Relaxed point defects in Ca8Cu2O9 (C2/m)

Each is one defect in a periodic cell, named by the atoms that it adds and removes. Nearby atoms may have rearranged, and its site needn't be the most stable one. Unless it was free, the lattice is the bulk crystal's, which may come from another functional.

Ca in place of one O atom (Ca41Cu10O44, charge -1, atomic moments summing to 1.7 μB), relaxed in r2SCAN:
95
Lattice="5.6617 -8.5352 -0.0299 5.6617 8.5352 -0.0299 -1.9739 0 13.481" pbc="T T T"
O 5.672 -5.118 -0.031
Ca 7.232 -3.416 0.689
Ca 1.561 -1.719 0.655
Ca 7.244 0 0.689
Ca 1.561 1.72 0.655
Ca 7.232 3.417 0.689
O 3.12 0 1.318
O 3.12 -3.396 1.402
O 8.795 -1.72 1.386
O 8.795 1.72 1.385
O 3.119 3.397 1.403
Ca 4.683 -5.095 2.103
Ca 4.69 -1.694 2.096
Ca 10.319 0 2.068
Ca 4.69 1.695 2.095
Ca 4.683 5.095 2.103
O 6.218 -6.846 2.797
O 6.203 -3.402 2.794
O 6.26 0 2.783
O 6.204 3.403 2.794
O 6.219 6.848 2.797
Ca 2.141 0.002 3.336
Ca 2.136 -3.381 3.573
Ca 7.796 -1.744 3.578
Ca 7.796 1.743 3.574
Ca 2.137 3.383 3.574
O 3.652 -5.084 4.23
O 3.636 -1.554 4.226
O 9.336 0 4.211
O 3.639 1.556 4.223
O 3.654 5.083 4.234
Ca 5.18 -6.75 4.922
Ca 5.431 0.001 4.915
Ca 5.181 6.752 4.921
Ca 5.193 -3.295 4.972
Ca 5.195 3.295 4.973
O 6.621 -5.037 5.447
O 6.622 5.037 5.448
O 6.706 -1.723 5.515
O 6.71 1.724 5.515
Cu 8.761 0 6.049
Cu 3.127 -5.05 6.126
Cu 3.143 5.045 6.136
Ca 2.802 -0.007 6.185
Cu 2.201 -2.618 6.541
Cu 2.203 2.607 6.53
Cu 0.237 -0.001 7.096
Cu 5.875 -5.025 7.277
Cu 5.861 5.036 7.276
Cu 6.462 -1.771 7.365
Cu 6.461 1.766 7.366
O 3.008 -1.56 7.822
O 8.287 0 7.85
O 3.007 1.555 7.818
O 2.644 -5.107 7.931
O 2.642 5.103 7.936
Ca 4.024 -6.825 8.45
Ca 4.13 -3.393 8.519
Ca 4.128 3.389 8.518
Ca 4.02 6.825 8.453
Ca 4.401 -0.001 8.646
O 5.657 -5.121 9.2
O 5.801 -1.74 9.218
O -0.014 0 9.171
O 5.8 1.738 9.218
O 5.655 5.121 9.202
Ca 1.566 -1.672 9.688
Ca 1.567 1.671 9.687
Ca 7.245 -3.46 9.837
Ca 7.244 3.46 9.834
Ca 7.312 0 9.867
O 3.154 -6.825 10.642
O 3.147 -3.382 10.614
O 3.185 0 10.592
O 3.146 3.38 10.616
O 3.154 6.825 10.645
Ca 4.689 -5.133 11.301
Ca 4.707 -1.729 11.336
Ca -0.949 0 11.309
Ca 4.707 1.729 11.336
Ca 4.689 5.132 11.3
O 6.246 -3.428 12.03
O 0.597 -1.706 11.992
O 6.248 0 12.016
O 0.597 1.705 11.992
O 6.247 3.427 12.029
Ca 2.138 -3.391 12.712
Ca 7.799 -1.715 12.706
Ca 2.144 0 12.666
Ca 7.8 1.715 12.704
Ca 2.138 3.39 12.714
O 3.708 -1.7 13.445
O 3.709 1.7 13.445
O 3.699 5.119 13.45
O -1.962 0 13.479

Ca in place of one Cu atom (Ca41Cu9O45, charge +1), loosely relaxed in r2SCAN:
95
Lattice="5.6617 -8.5352 -0.0299 5.6617 8.5352 -0.0299 -1.9739 0 13.481" pbc="T T T"
O 5.672 -5.116 -0.023
O 5.673 5.112 -0.021
Ca 7.222 -3.422 0.658
Ca 1.558 -1.705 0.703
Ca 7.209 0.001 0.654
Ca 1.558 1.704 0.704
Ca 7.223 3.418 0.658
O 3.108 -3.417 1.42
O 8.762 -1.714 1.384
O 3.108 -0.001 1.425
O 8.764 1.712 1.385
O 3.11 3.415 1.419
Ca 4.66 -5.116 2.098
Ca 4.643 -1.712 2.086
Ca 10.33 -0.002 2.06
Ca 4.643 1.709 2.086
Ca 4.659 5.115 2.099
O 6.201 -6.816 2.815
O 6.19 -3.404 2.817
O 6.183 -0.001 2.825
O 6.19 3.402 2.818
O 6.201 6.813 2.814
Ca 7.746 -1.735 3.48
Ca 7.746 1.732 3.48
Ca 2.091 -3.422 3.591
Ca 2.061 -0.002 3.589
Ca 2.091 3.42 3.59
O 9.334 -0.001 4.178
O 3.631 -5.126 4.28
O 3.614 -1.72 4.272
O 3.614 1.719 4.272
O 3.631 5.125 4.28
Ca 5.274 -6.814 4.935
Ca 5.252 -3.418 4.95
Ca 5.108 -0.001 4.904
Ca 5.275 6.811 4.934
Ca 5.251 3.417 4.952
O 6.663 -5.097 5.536
O 6.618 -1.646 5.548
O 6.619 1.644 5.548
O 6.662 5.095 5.537
O 0.957 -0.002 5.568
Ca 8.092 -0.001 6.029
Cu 3.018 -5.121 6.063
Cu 2.985 -1.745 6.064
Cu 2.985 1.743 6.064
Cu 3.018 5.119 6.063
Cu 6.373 -5.091 7.352
Cu 6.282 -1.802 7.362
Cu 0.701 -0.002 7.38
Cu 6.283 1.8 7.362
Cu 6.374 5.089 7.354
O 2.709 -5.177 7.862
O 2.704 -1.725 7.872
O 2.704 1.722 7.872
O 2.711 5.174 7.862
O 8.574 -0.001 8.067
Ca 4.088 -0.002 8.436
Ca 4.179 -6.801 8.545
Ca 4.079 -3.44 8.458
Ca 4.08 3.438 8.457
Ca 4.178 6.798 8.545
O 5.751 -5.097 9.145
O 5.706 -1.729 9.132
O 5.705 1.726 9.131
O 5.751 5.095 9.146
O 0.126 -0.002 9.185
Ca 7.28 -3.407 9.822
Ca 7.279 -0.001 9.841
Ca 7.278 3.403 9.822
Ca 1.627 -1.714 9.851
Ca 1.625 1.712 9.85
O 3.182 -6.801 10.64
O 3.174 -3.425 10.596
O 3.181 0 10.587
O 3.175 3.42 10.596
O 3.182 6.799 10.64
Ca 4.716 -5.114 11.322
Ca 4.703 -1.707 11.297
Ca -0.952 -0.001 11.342
Ca 4.706 1.703 11.299
Ca 4.714 5.112 11.323
O 6.256 -3.408 11.991
O 0.599 -1.709 12.025
O 6.253 -0.003 12
O 0.6 1.706 12.025
O 6.257 3.407 11.991
Ca 2.14 -3.417 12.725
Ca 7.809 -1.712 12.707
Ca 2.142 -0.002 12.721
Ca 7.806 1.708 12.706
Ca 2.14 3.417 12.724
O 3.693 -1.71 13.444
O 3.692 1.709 13.444
O -1.959 -0.001 13.471

Cu in place of one O atom (Ca40Cu11O44, charge +1), loosely relaxed in r2SCAN:
95
Lattice="5.6617 -8.5352 -0.0299 5.6617 8.5352 -0.0299 -1.9739 0 13.481" pbc="T T T"
O 11.317 -0.001 -0.054
Ca 7.218 -3.412 0.667
Ca 1.554 -1.706 0.691
Ca 7.218 -0.001 0.675
Ca 1.555 1.703 0.692
Ca 7.219 3.412 0.666
O 3.111 -3.415 1.4
O 8.771 -1.709 1.399
O 3.102 -0.001 1.436
O 8.77 1.709 1.4
O 3.11 3.414 1.398
Ca 4.656 -5.118 2.089
Ca 4.68 -1.713 2.084
Ca 10.327 0 2.079
Ca 4.679 1.712 2.088
Ca 4.655 5.116 2.09
O 6.223 -6.855 2.849
O 6.209 -3.422 2.803
O 6.201 -0.001 2.822
O 6.209 3.422 2.801
O 6.223 6.855 2.85
Ca 2.106 -3.425 3.558
Ca 7.761 -1.701 3.571
Ca 2.14 0 3.561
Ca 7.759 1.699 3.572
Ca 2.106 3.424 3.559
O 3.665 -1.746 4.217
O 9.333 0 4.241
O 3.665 1.745 4.219
O 3.653 -5.117 4.281
O 3.654 5.116 4.282
Ca 5.229 -6.755 4.942
Ca 5.306 -3.42 4.94
Ca 5.307 3.419 4.94
Ca 5.227 6.756 4.945
Ca 5.27 0 4.976
O 6.699 -5.127 5.533
O 6.666 -1.709 5.536
O 6.666 1.708 5.537
O 6.701 5.127 5.533
Cu 3.034 -1.884 5.975
Cu 3.038 1.882 5.977
Cu 2.975 -5.039 6.057
Cu 8.768 0 6.057
Cu 2.975 5.036 6.058
Cu 1.911 0.002 6.803
Cu -0.199 0 7.218
Cu 6.332 -5.109 7.343
Cu 6.379 -1.736 7.349
Cu 6.378 1.733 7.35
Cu 6.336 5.105 7.343
O 2.774 -1.639 7.795
O 8.341 -0.002 7.844
O 2.776 1.638 7.796
O 2.628 -5.039 7.866
O 2.628 5.036 7.867
Ca 4.099 3.397 8.45
Ca 3.976 -6.744 8.497
Ca 4.097 -3.397 8.45
Ca 4.231 -0.002 8.491
Ca 3.98 6.741 8.493
O 5.676 -5.13 9.118
O 5.736 -1.724 9.137
O 5.735 1.721 9.138
O 5.677 5.127 9.118
O -0.103 -0.001 9.198
Ca 7.229 -3.452 9.829
Ca 1.545 -1.661 9.765
Ca 7.262 -0.001 9.835
Ca 1.545 1.659 9.766
Ca 7.23 3.449 9.828
O 3.141 -0.002 10.549
O 3.111 -6.799 10.62
O 3.14 -3.391 10.567
O 3.142 3.389 10.566
O 3.112 6.796 10.616
Ca 4.678 -5.121 11.309
Ca 4.68 -1.711 11.297
Ca -0.999 -0.002 11.332
Ca 4.678 1.708 11.299
Ca 4.679 5.121 11.309
O 6.227 -3.424 11.987
O 0.577 -1.704 11.998
O 6.231 -0.001 11.989
O 0.575 1.703 11.999
O 6.227 3.422 11.986
Ca 2.125 -3.401 12.709
Ca 7.781 -1.712 12.708
Ca 2.125 0 12.703
Ca 7.779 1.711 12.711
Ca 2.125 3.399 12.707
O 3.688 -5.124 13.447
O 3.686 -1.702 13.428
O 3.686 1.702 13.431
O 3.686 5.122 13.447

Cu in place of one O atom (Ca40Cu11O44, charge +3), loosely relaxed in r2SCAN:
95
Lattice="5.6617 -8.5352 -0.0299 5.6617 8.5352 -0.0299 -1.9739 0 13.481" pbc="T T T"
Ca 7.214 -3.395 0.651
Ca 1.539 -1.697 0.691
Ca 7.22 0.034 0.652
Ca 1.541 1.728 0.683
Ca 7.208 3.452 0.683
O 8.772 -1.678 1.376
O 3.096 0.02 1.418
O 8.772 1.75 1.388
O 3.098 3.423 1.404
O 3.084 -3.375 1.464
Ca 10.296 0.045 2.032
Ca 4.638 -5.078 2.087
Ca 4.663 -1.682 2.077
Ca 4.656 1.735 2.062
Ca 4.631 5.131 2.05
O 6.183 -3.396 2.808
O 6.21 0.059 2.798
O 6.173 3.474 2.85
O 6.189 -6.862 2.89
O 6.18 6.899 2.898
Ca 7.701 -1.675 3.484
Ca 2.148 0.006 3.48
Ca 7.746 1.779 3.522
Ca 2.06 3.418 3.541
Ca 2.058 -3.356 3.644
O 3.537 5.122 4.214
O 3.638 -5.062 4.305
O 3.727 -1.636 4.267
O 9.284 0.089 4.252
O 3.612 1.695 4.271
Ca 4.935 6.802 4.805
Ca 5.167 -6.722 4.931
Ca 5.322 -3.393 4.942
Ca 5.373 0.09 4.912
Ca 5.152 3.435 4.912
O 6.661 -5.16 5.532
O 6.701 -1.659 5.517
O 6.676 1.837 5.543
O 6.296 5.25 5.605
Cu 8.649 0.061 6.031
Cu 2.929 1.63 5.992
Cu 2.87 5.111 6.006
Cu 3.022 -5.117 6.069
Cu 3.408 -1.469 6.055
Cu 1.321 -2.052 6.769
Cu 6.318 -5.138 7.337
Cu 6.326 -1.661 7.31
Cu 6.338 1.788 7.343
Cu 1.102 0.338 7.534
Cu 6.553 4.351 7.457
O 2.778 -1.536 7.813
O 8.364 0.009 7.823
O 2.594 1.607 7.782
O 2.665 5.109 7.829
O 2.671 -5.077 7.868
Ca 4.118 6.798 8.391
Ca 4.09 -6.83 8.46
Ca 4.128 -3.403 8.472
Ca 4.191 0.071 8.535
Ca 4.028 3.423 8.452
O 5.693 -5.107 9.112
O 5.698 -1.686 9.092
O 0.027 -0.009 9.093
O 5.711 1.734 9.118
O 5.678 5.052 9.125
Ca 7.253 -3.382 9.794
Ca 7.28 0.003 9.808
Ca 1.572 -1.717 9.87
Ca 1.575 1.746 9.925
Ca 7.26 3.404 9.916
O 3.167 6.835 10.545
O 3.163 -6.817 10.577
O 3.149 -3.387 10.559
O 3.143 0.028 10.571
O 3.13 3.405 10.56
Ca 4.69 -5.104 11.31
Ca 4.691 -1.686 11.307
Ca -0.982 0.003 11.323
Ca 4.701 1.737 11.327
Ca 4.68 5.124 11.288
O 6.236 -3.394 11.966
O 0.578 -1.695 12.003
O 6.24 0.021 11.966
O 0.569 1.719 12.017
O 6.243 3.433 12.02
Ca 2.129 -3.385 12.737
Ca 7.79 -1.688 12.67
Ca 2.131 0.012 12.721
Ca 7.796 1.717 12.696
Ca 2.126 3.442 12.718
O 3.688 -8.522 13.44
O 3.678 -5.1 13.449
O 3.686 -1.684 13.437
O 3.681 1.733 13.437
O 3.68 5.146 13.436

Cu in place of one O atom (Ca40Cu11O44, charge -1), loosely relaxed in r2SCAN:
95
Lattice="5.6617 -8.5352 -0.0299 5.6617 8.5352 -0.0299 -1.9739 0 13.481" pbc="T T T"
O 5.658 -5.126 -0.028
O 11.31 -0.001 -0.037
O 5.657 5.124 -0.029
Ca 7.225 -3.414 0.673
Ca 1.559 -1.718 0.699
Ca 7.217 -0.001 0.677
Ca 1.559 1.715 0.699
Ca 7.226 3.414 0.673
O 3.12 -3.424 1.396
O 8.769 -1.712 1.398
O 3.133 -0.001 1.393
O 8.768 1.711 1.398
O 3.119 3.423 1.396
Ca 4.666 -5.128 2.117
Ca 4.702 -1.727 2.088
Ca 10.331 0 2.095
Ca 4.702 1.727 2.088
Ca 4.666 5.125 2.116
O 6.232 -6.85 2.816
O 6.224 -3.43 2.793
O 6.202 -0.001 2.804
O 6.223 3.429 2.792
O 6.23 6.849 2.816
Ca 2.185 -0.001 3.524
Ca 2.119 -3.421 3.59
Ca 7.769 -1.687 3.604
Ca 7.768 1.686 3.605
Ca 2.119 3.42 3.59
O 3.728 -1.814 4.18
O 9.33 0 4.215
O 3.728 1.811 4.178
O 3.659 -5.147 4.278
O 3.662 5.147 4.28
Ca 5.265 -6.815 4.978
Ca 5.305 -3.433 4.961
Ca 5.226 0 4.975
Ca 5.305 3.432 4.961
Ca 5.269 6.816 4.978
O 6.687 -5.128 5.53
O 6.638 -1.705 5.53
O 6.637 1.706 5.531
O 6.69 5.126 5.531
Cu 3.099 -1.882 6.001
Cu 3.098 1.88 5.999
Cu 2.992 -5.069 6.064
Cu 8.825 -0.002 6.109
Cu 2.996 5.071 6.065
Cu 1.757 -0.001 6.214
Cu 6.351 -5.183 7.35
Cu 6.369 -1.682 7.35
Cu -0.093 0.002 7.359
Cu 6.368 1.683 7.351
Cu 6.355 5.176 7.351
O 2.751 -1.795 7.846
O 2.751 1.792 7.844
O 2.637 -5.094 7.875
O 8.207 0 7.892
O 2.639 5.094 7.874
Ca 4.116 -3.443 8.431
Ca 4.074 -0.002 8.362
Ca 4.115 3.441 8.43
Ca 3.958 -6.803 8.489
Ca 3.961 6.802 8.489
O 5.68 -5.154 9.137
O 5.698 -1.714 9.141
O 5.697 1.712 9.141
O 5.681 5.15 9.138
O -0.069 -0.002 9.332
Ca 7.219 -3.445 9.808
Ca 1.553 -1.673 9.766
Ca 7.197 -0.002 9.848
Ca 1.552 1.671 9.766
Ca 7.22 3.443 9.809
O 3.136 -0.001 10.546
O 3.094 -6.804 10.642
O 3.145 -3.422 10.59
O 3.145 3.42 10.589
O 3.095 6.801 10.641
Ca 4.676 -5.13 11.302
Ca 4.662 -1.71 11.272
Ca 4.661 1.707 11.272
Ca 4.676 5.129 11.303
Ca -1.017 -0.001 11.363
O 6.224 -3.422 11.987
O 0.576 -1.713 12.027
O 6.216 0 12.009
O 0.575 1.712 12.026
O 6.224 3.419 11.986
Ca 2.126 -3.409 12.709
Ca 7.769 -1.712 12.717
Ca 2.129 0 12.697
Ca 7.77 1.71 12.718
Ca 2.126 3.406 12.708
O 3.692 -1.711 13.421
O 3.693 1.71 13.422

Cu in place of one O atom (Ca40Cu11O44, charge -3), relaxed in r2SCAN:
95
Lattice="5.6617 -8.5352 -0.0299 5.6617 8.5352 -0.0299 -1.9739 0 13.481" pbc="T T T"
O 5.659 -5.127 -0.025
O 11.31 -0.001 -0.036
O 5.66 5.126 -0.027
Ca 7.227 -3.413 0.67
Ca 1.565 -1.713 0.71
Ca 7.225 -0.002 0.68
Ca 1.566 1.711 0.707
Ca 7.226 3.412 0.676
O 3.123 -3.425 1.378
O 8.778 -1.711 1.383
O 3.141 -0.002 1.37
O 8.773 1.708 1.385
O 3.128 3.424 1.37
Ca 4.682 -5.125 2.124
Ca 4.713 -1.727 2.096
Ca 10.348 0 2.108
Ca 4.712 1.719 2.093
Ca 4.684 5.123 2.122
O 6.243 -6.853 2.8
O 6.236 -3.424 2.768
O 6.219 -0.002 2.786
O 6.231 3.421 2.777
O 6.239 6.846 2.805
Ca 2.22 -0.004 3.53
Ca 2.152 -3.424 3.581
Ca 7.794 -1.688 3.606
Ca 7.793 1.687 3.617
Ca 2.154 3.42 3.566
O 3.736 1.791 4.146
O 3.675 -5.139 4.225
O 3.739 -1.798 4.15
O 9.351 0 4.194
O 3.676 5.133 4.234
Ca 5.275 -6.762 5.008
Ca 5.332 -3.435 5.003
Ca 5.229 -0.01 4.999
Ca 5.308 3.421 4.993
Ca 5.275 6.767 5.011
O 6.772 -5.1 5.483
O 6.679 -1.707 5.51
O 6.649 1.699 5.514
O 6.742 5.088 5.496
Cu 3.098 -1.896 6.019
Cu 3.049 1.869 5.999
Cu 2.982 -5.002 6.062
Cu 8.859 -0.002 6.107
Cu 2.975 5.038 6.06
Cu 1.726 -0.036 6.208
Cu 6.363 -5.286 7.348
Cu 6.38 -1.653 7.349
Cu -0.16 0.04 7.312
Cu 6.38 1.659 7.351
Cu 6.362 5.219 7.353
O 2.574 -5.082 7.906
O 2.719 -1.796 7.9
O 8.193 0.006 7.891
O 2.733 1.805 7.892
O 2.613 5.098 7.901
Ca 4.051 -0.001 8.33
Ca 4.115 -3.452 8.4
Ca 4.115 3.453 8.405
Ca 3.937 -6.761 8.465
Ca 3.963 6.788 8.464
O 5.659 -5.13 9.208
O 5.692 -1.71 9.164
O 5.693 1.712 9.161
O 5.663 5.135 9.193
O -0.095 -0.001 9.34
Ca 7.201 -3.45 9.802
Ca 1.513 -1.67 9.762
Ca 7.187 -0.002 9.842
Ca 1.51 1.673 9.759
Ca 7.199 3.453 9.822
O 3.131 -3.42 10.622
O 3.124 0.001 10.569
O 3.139 3.422 10.612
O 3.085 -6.81 10.663
O 3.091 6.812 10.658
Ca 4.663 -5.128 11.298
Ca 4.648 -1.711 11.253
Ca 4.648 1.708 11.254
Ca 4.663 5.131 11.296
Ca -1.029 0.003 11.353
O 6.224 -3.414 12.007
O 0.566 -1.711 12.046
O 6.211 0 12.018
O 0.569 1.709 12.045
O 6.218 3.415 12.011
Ca 2.122 -3.407 12.711
Ca 7.767 -1.712 12.712
Ca 2.124 -0.001 12.687
Ca 7.767 1.71 12.718
Ca 2.125 3.407 12.704
O 3.695 -1.706 13.418
O 3.696 1.704 13.417

Cu in place of one O atom (Ca40Cu11O44, charge +2, atomic moments summing to 0.7 μB), loosely relaxed in r2SCAN:
95
Lattice="5.6617 -8.5352 -0.0299 5.6617 8.5352 -0.0299 -1.9739 0 13.481" pbc="T T T"
Ca 7.213 -3.407 0.649
Ca 7.217 0.019 0.648
Ca 1.542 -1.7 0.689
Ca 1.544 1.711 0.697
Ca 7.218 3.436 0.673
O 3.092 -3.393 1.449
O 8.765 -1.695 1.381
O 8.769 1.729 1.387
O 3.101 3.409 1.413
O 3.093 0.003 1.456
Ca 10.306 0.021 2.039
Ca 4.643 -5.102 2.089
Ca 4.669 -1.704 2.084
Ca 4.662 1.718 2.091
Ca 4.634 5.114 2.056
O 6.197 -3.424 2.799
O 6.209 0.03 2.799
O 6.182 3.457 2.837
O 6.191 -6.877 2.881
O 6.185 6.859 2.858
Ca 7.7 -1.699 3.503
Ca 7.744 1.752 3.537
Ca 2.081 -3.378 3.633
Ca 2.122 -0.022 3.55
Ca 2.072 3.382 3.564
O 9.276 0.041 4.229
O 3.556 5.075 4.236
O 3.65 -5.102 4.296
O 3.737 -1.688 4.254
O 3.623 1.678 4.291
Ca 4.962 6.763 4.795
Ca 5.333 -3.438 4.939
Ca 5.353 0.06 4.939
Ca 5.212 3.427 4.94
Ca 5.179 -6.79 4.951
O 6.664 -5.189 5.541
O 6.699 -1.696 5.523
O 6.679 1.802 5.534
O 6.509 5.253 5.588
Cu 8.623 0.041 6.015
Cu 2.933 1.66 6.031
Cu 2.907 5.073 6.036
Cu 2.997 -5.105 6.063
Cu 3.41 -1.654 6.055
Cu 1.179 -1.56 6.618
Cu 6.332 -5.171 7.35
Cu 6.345 -1.701 7.324
Cu 6.366 1.807 7.347
Cu 6.339 4.832 7.418
Cu 1.006 0.549 7.482
O 2.821 -1.668 7.797
O 8.354 0.018 7.82
O 2.619 1.672 7.846
O 2.617 -5.062 7.853
O 2.695 5.128 7.853
Ca 4.057 -6.809 8.449
Ca 4.13 6.854 8.383
Ca 4.118 -3.435 8.47
Ca 4.159 0.047 8.49
Ca 4.04 3.417 8.464
O 5.699 -5.11 9.124
O 5.708 -1.692 9.104
O 5.698 1.736 9.117
O 0.042 0.07 9.152
O 5.685 5.071 9.168
Ca 7.262 -3.383 9.79
Ca 1.585 -1.684 9.813
Ca 7.27 0.01 9.789
Ca 1.582 1.748 9.94
Ca 7.248 3.42 9.85
O 3.147 -6.806 10.582
O 3.145 -3.389 10.573
O 3.141 0.017 10.574
O 3.139 3.416 10.585
O 3.16 6.846 10.558
Ca 4.683 -5.103 11.301
Ca 4.686 -1.69 11.289
Ca -0.981 0.011 11.309
Ca 4.697 1.722 11.308
Ca 4.679 5.139 11.289
O 6.236 -3.396 11.968
O 0.586 -1.691 11.996
O 6.242 0.012 11.967
O 0.574 1.725 12.04
O 6.237 3.425 12
Ca 2.121 -3.397 12.718
Ca 7.79 -1.694 12.674
Ca 2.128 0.002 12.729
Ca 7.789 1.72 12.688
Ca 2.127 3.441 12.722
O 3.686 -8.524 13.436
O 3.683 -5.113 13.448
O 3.684 -1.695 13.434
O 3.678 1.723 13.444
O 3.684 5.137 13.444

Cu in place of one O atom (Ca40Cu11O44, charge -2, atomic moments summing to 0.5 μB), relaxed in r2SCAN:
95
Lattice="5.6617 -8.5352 -0.0299 5.6617 8.5352 -0.0299 -1.9739 0 13.481" pbc="T T T"
O 5.659 -5.126 -0.024
O 11.309 -0.001 -0.033
O 5.658 5.125 -0.025
Ca 7.223 -3.413 0.677
Ca 1.564 -1.714 0.708
Ca 7.218 -0.002 0.687
Ca 1.563 1.712 0.707
Ca 7.223 3.413 0.678
O 3.122 -3.426 1.387
O 8.769 -1.712 1.398
O 3.142 -0.001 1.375
O 8.767 1.71 1.397
O 3.122 3.425 1.385
Ca 4.671 -5.13 2.125
Ca 4.699 -1.726 2.095
Ca 10.338 0 2.109
Ca 4.699 1.724 2.093
Ca 4.671 5.127 2.125
O 6.237 -6.851 2.812
O 6.223 -3.424 2.79
O 6.202 -0.001 2.807
O 6.222 3.423 2.792
O 6.236 6.849 2.813
Ca 2.204 -0.001 3.517
Ca 2.13 -3.424 3.586
Ca 7.78 -1.685 3.622
Ca 7.78 1.684 3.623
Ca 2.131 3.422 3.583
O 3.727 -1.809 4.175
O 9.339 0 4.209
O 3.726 1.805 4.172
O 3.66 -5.136 4.258
O 3.661 5.135 4.262
Ca 5.269 -6.784 5.007
Ca 5.302 -3.436 4.974
Ca 5.215 -0.001 4.981
Ca 5.298 3.432 4.973
Ca 5.27 6.783 5.004
O 6.72 -5.097 5.506
O 6.622 -1.704 5.526
O 6.619 1.702 5.526
O 6.716 5.094 5.51
Cu 3.089 -1.876 6.004
Cu 3.083 1.869 5.999
Cu 2.989 -5.056 6.065
Cu 8.858 -0.003 6.114
Cu 2.99 5.059 6.065
Cu 1.728 -0.004 6.203
Cu 6.339 -5.217 7.343
Cu -0.149 0.001 7.319
Cu 6.338 5.212 7.344
Cu 6.385 -1.675 7.352
Cu 6.385 1.676 7.352
O 2.621 -5.09 7.888
O 2.782 -1.796 7.859
O 8.203 0.001 7.89
O 2.781 1.796 7.858
O 2.627 5.089 7.886
Ca 4.087 0 8.349
Ca 4.123 -3.456 8.423
Ca 4.123 3.453 8.423
Ca 3.962 -6.788 8.477
Ca 3.965 6.789 8.479
O 5.706 -1.711 9.144
O 5.706 1.709 9.144
O 5.677 -5.132 9.171
O 5.677 5.132 9.167
O -0.088 -0.001 9.336
Ca 1.528 -1.669 9.733
Ca 1.527 1.668 9.733
Ca 7.216 -3.448 9.806
Ca 7.203 -0.001 9.848
Ca 7.215 3.447 9.809
O 3.136 -0.001 10.538
O 3.145 -3.42 10.596
O 3.146 3.419 10.594
O 3.091 -6.808 10.657
O 3.092 6.806 10.656
Ca 4.673 -5.134 11.298
Ca 4.658 -1.711 11.259
Ca 4.657 1.709 11.259
Ca 4.674 5.132 11.297
Ca -1.018 0 11.357
O 6.222 -3.418 11.999
O 0.575 -1.714 12.033
O 6.209 0 12.016
O 0.575 1.712 12.033
O 6.221 3.416 12
Ca 2.125 -3.408 12.704
Ca 7.767 -1.712 12.717
Ca 2.125 -0.001 12.677
Ca 7.769 1.711 12.719
Ca 2.126 3.406 12.703
O 3.692 -1.707 13.419
O 3.693 1.705 13.419

Cu in place of one Ca atom (Ca39Cu11O45, charge -1), loosely relaxed in r2SCAN:
95
Lattice="5.6617 -8.5352 -0.0299 5.6617 8.5352 -0.0299 -1.9739 0 13.481" pbc="T T T"
Ca 7.215 0.001 0.632
Ca 7.192 -3.403 0.677
Ca 1.554 -1.71 0.735
Ca 1.55 1.71 0.734
Ca 7.191 3.399 0.676
O 3.073 -3.428 1.403
O 8.76 -1.709 1.369
O 3.09 0.002 1.423
O 8.761 1.71 1.371
O 3.074 3.423 1.403
Ca 4.614 -5.116 2.108
Ca 10.316 0 2.085
Ca 4.611 5.115 2.107
Ca 4.647 -1.656 2.186
Ca 4.651 1.655 2.188
O 6.257 -0.002 2.667
O 6.149 -6.816 2.806
O 6.138 -3.389 2.801
O 6.139 3.39 2.799
O 6.147 6.814 2.803
Ca 2.017 -3.456 3.603
Ca 7.684 -1.671 3.553
Ca 7.681 1.67 3.554
Ca 2.017 3.458 3.602
Ca 2.148 -0.003 3.671
O 3.494 -1.828 4.227
O 9.286 0.001 4.244
O 3.493 1.826 4.226
O 3.574 -5.158 4.266
O 3.575 5.157 4.267
Ca 5.137 -3.373 4.94
Ca 5.138 3.37 4.939
Ca 5.242 6.812 4.948
Ca 5.242 -6.812 4.95
O 6.548 -5.058 5.527
O 6.547 5.057 5.527
O 6.612 -1.813 5.567
O 0.941 0 5.563
Cu 6.238 -0.001 5.623
O 6.613 1.811 5.568
Cu 3.02 -1.718 6.038
Cu 3.02 1.717 6.038
Cu 2.966 -5.147 6.062
Cu 8.761 0 6.05
Cu 2.967 5.146 6.063
Cu 6.334 -5.071 7.342
Cu 6.333 5.07 7.341
Cu 6.36 -1.817 7.394
Cu 0.687 0 7.372
Cu 6.362 1.815 7.396
O 2.707 -5.139 7.885
O 2.737 -1.702 7.856
O 8.462 -0.001 7.852
O 2.737 1.7 7.856
O 2.708 5.138 7.885
Ca 4.153 -0.001 8.34
Ca 4.091 -3.423 8.433
Ca 4.092 3.42 8.431
Ca 4.138 -6.815 8.452
Ca 4.138 6.814 8.452
O 5.736 -5.118 9.144
O 5.735 5.117 9.143
O 5.729 -1.726 9.163
O 0.085 0 9.171
O 5.73 1.724 9.164
Ca 7.272 -3.421 9.825
Ca 1.629 -1.7 9.818
Ca 7.285 -0.002 9.783
Ca 1.629 1.7 9.819
Ca 7.272 3.421 9.825
O 3.177 -6.826 10.59
O 3.166 -3.418 10.586
O 3.177 -0.001 10.566
O 3.168 3.418 10.585
O 3.179 6.824 10.591
Ca 4.706 -5.121 11.307
Ca 4.695 -1.704 11.281
Ca -0.952 0 11.333
Ca 4.695 1.702 11.284
Ca 4.707 5.119 11.307
O 6.245 -3.413 11.99
O 0.585 -1.703 12.016
O 6.268 -0.002 11.951
O 0.585 1.703 12.017
O 6.246 3.412 11.99
Ca 2.129 -3.4 12.741
Ca 7.8 -1.711 12.695
Ca 2.141 -0.001 12.734
Ca 7.801 1.708 12.696
Ca 2.129 3.402 12.74
O 3.677 -5.118 13.438
O 3.674 -1.712 13.419
O 9.348 -0.002 13.41
O 3.671 1.711 13.418
O 3.68 5.118 13.439
